Relaxed crystal structures

BaMg3TiN4 (P-1), relaxed in r2SCAN:
{"group": "P-1", "cell": {"a": 6.182, "b": 6.272, "c": 7.057, "alpha": 74.12, "beta": 73.43, "gamma": 84.99}, "sites": [["Ba", "1c", 0, 0.5, 0], ["Ba", "1g", 0, 0.5, 0.5], ["Ti", "2i", 0.1779, 0.0431, 0.8146], ["Mg", "2i", 0.1908, 0.0518, 0.3181], ["Mg", "2i", 0.4576, 0.6779, 0.0859], ["Mg", "2i", 0.4642, 0.6887, 0.5923], ["N", "2i", 0.8533, 0.1261, 0.8933], ["N", "2i", 0.1722, 0.8787, 0.6256], ["N", "2i", 0.3515, 0.3093, 0.7079], ["N", "2i", 0.3537, 0.3436, 0.202]]}
